Relaxed structures from a DFT study of gaseous SnH2Cl; name: chlorodihydridotin

They can include metastable forms and fragments. An ion may have rearranged or come apart. Learned potentials proposed many of the starting structures.

The neutral form of SnH2Cl (1 Cl, 2 H and 1 Sn atoms, doublet), relaxed in ωB97X-D3(BJ):
4
pbc="F F F"
Sn -0.358 0.026 -0.428
H 0.909 -0.932 -1.076
H 0.109 1.665 -0.244
Cl -0.66 -0.759 1.747

The cation of SnH2Cl (1 Cl, 2 H and 1 Sn atoms, charge +1, singlet), relaxed in ωB97X-D3(BJ):
4
pbc="F F F"
Sn 0.083 0.08 -0.167
H 0.725 -1.015 -1.258
H -0.003 1.751 -0.242
Cl -0.804 -0.816 1.667

The anion of SnH2Cl (1 Cl, 2 H and 1 Sn atoms, charge -1, singlet), relaxed in ωB97X-D3(BJ):
4
pbc="F F F"
Sn -0.594 0.053 -0.591
H 0.927 -0.786 -1.016
H 0.285 1.549 -0.158
Cl -0.619 -0.816 1.765
